Relaxed structures: C2/m MgV2O6(001) on C2/m ZnV2O6(001)

1 cell of MgV2O6(001) on 1 of ZnV2O6(001), with [010] along [010]; the film is strained by +0.8% and −0.4% in the plane and −0.2% along its normal. The learned potential PET-MAD placed the film on the substrate, for up to three pairs of terminations. DFT then relaxed up to 6 Å on each side of the interface, with the rest of the substrate held and the rest of the film rigid, and the same atoms of each slab alone.

The interface (3 Mg, 42 O, 14 V and 4 Zn atoms), relaxed in r2SCAN+rVV10:
63
Lattice="3.4955 0 0 -1.7477 4.6048 0 0 0 56" pbc="T T F"
O 1.748 3.442 7.096
V 0.004 3.667 7.731
O 1.752 0.622 8.222
O 0.005 2.744 9.121
Zn 1.747 1.667 9.866
O 0.002 0.462 10.542
O 1.749 2.608 11.574
V 1.75 4.248 11.979
O 0 4.485 12.508
O 0 1.294 13.268
V 1.748 1.55 13.782
O 1.748 3.196 14.175
O 1.748 0.726 15.238
Zn 1.748 4.154 15.885
O 0 2.976 16.532
O 0 0.507 17.595
V 0 2.153 17.988
O 1.748 2.409 18.502
O 0 3.822 19.262
V 1.748 4.077 19.777
O 0 1.119 20.169
O 1.748 3.254 21.232
Zn 0 2.077 21.879
O 1.748 0.899 22.526
O 0 3.035 23.589
V 1.748 0.076 23.982
O 0 0.332 24.496
O 1.748 1.729 25.277
V 0 1.979 25.795
O 0 3.617 26.189
O 0 1.15 27.237
Zn 0.001 4.581 27.886
O 1.744 3.397 28.545
O 1.744 0.931 29.589
V 1.743 2.567 29.983
O -0.004 2.812 30.512
O 1.742 4.212 31.299
V -0.006 4.463 31.822
O 1.742 1.481 32.21
O -0.007 3.642 33.274
Mg 1.74 2.508 33.946
O -0.008 1.373 34.629
O 1.739 3.532 35.687
V -0.009 0.552 36.08
O 1.739 0.811 36.601
O -0.009 2.233 37.368
V 1.739 2.496 37.886
O 1.739 4.129 38.28
O 1.739 1.673 39.346
Mg -0.009 0.544 40.019
O -0.008 4.021 40.691
O -0.009 1.564 41.757
V -0.009 3.197 42.151
O 1.739 3.46 42.669
O 1.739 0.277 43.436
V -0.006 0.527 43.963
O -0.007 2.151 44.365
O 1.74 4.311 45.41
Mg -0.012 3.176 46.109
O 1.742 2.127 46.867
O -0.004 4.27 47.796
V 1.743 1.218 48.27
O -0.008 1.45 48.903

The slab of C2/m ZnV2O6(001) alone (24 O, 8 V and 4 Zn atoms), relaxed in r2SCAN+rVV10:
36
Lattice="3.4955 0 0 -1.7477 4.6048 0 0 0 38.4" pbc="T T F"
O 1.748 3.442 7.411
V 0.004 3.667 8.046
O 1.752 0.622 8.537
O 0.005 2.744 9.436
Zn 1.747 1.667 10.18
O 0.002 0.462 10.856
O 1.749 2.608 11.889
V 1.75 4.248 12.294
O 0 4.485 12.822
O 0 1.294 13.583
V 1.748 1.55 14.097
O 1.748 3.196 14.489
O 1.748 0.726 15.552
Zn 1.748 4.154 16.2
O 0 2.976 16.847
O 0 0.507 17.91
V 0 2.153 18.302
O 1.748 2.409 18.816
O 0 3.822 19.577
V 1.748 4.077 20.091
O 0 1.119 20.483
O 1.748 3.254 21.547
Zn 0 2.077 22.194
O 1.748 0.899 22.841
O 0 3.035 23.904
V 1.748 0.076 24.296
O 0 0.332 24.811
O 1.748 1.728 25.592
V 0 1.974 26.113
O 0 3.611 26.517
O 0 1.146 27.552
Zn 0.001 4.563 28.217
O 1.749 3.465 28.952
O 1.749 0.99 29.871
V 1.75 2.555 30.349
O -0.001 2.79 30.975

The strained slab of C2/m MgV2O6(001) alone (3 Mg, 18 O and 6 V atoms), relaxed in r2SCAN+rVV10:
27
Lattice="3.4955 0 0 -1.7477 4.6048 0 0 0 32" pbc="T T F"
O 1.737 4.238 7.133
V -0.009 4.479 7.758
O 1.738 1.431 8.225
O -0.01 3.583 9.169
Mg 1.737 2.522 9.914
O -0.011 1.387 10.612
O 1.737 3.542 11.654
V -0.011 0.56 12.058
O 1.736 0.815 12.582
O -0.011 2.237 13.349
V 1.737 2.5 13.867
O 1.736 4.133 14.261
O 1.736 1.676 15.328
Mg -0.011 0.548 16
O -0.011 4.024 16.672
O -0.011 1.568 17.738
V -0.011 3.201 18.133
O 1.736 3.464 18.651
O 1.736 0.281 19.417
V -0.009 0.531 19.944
O -0.01 2.154 20.346
O 1.738 4.315 21.392
Mg -0.015 3.18 22.09
O 1.74 2.131 22.848
O -0.007 4.273 23.777
V 1.74 1.221 24.252
O -0.011 1.453 24.884
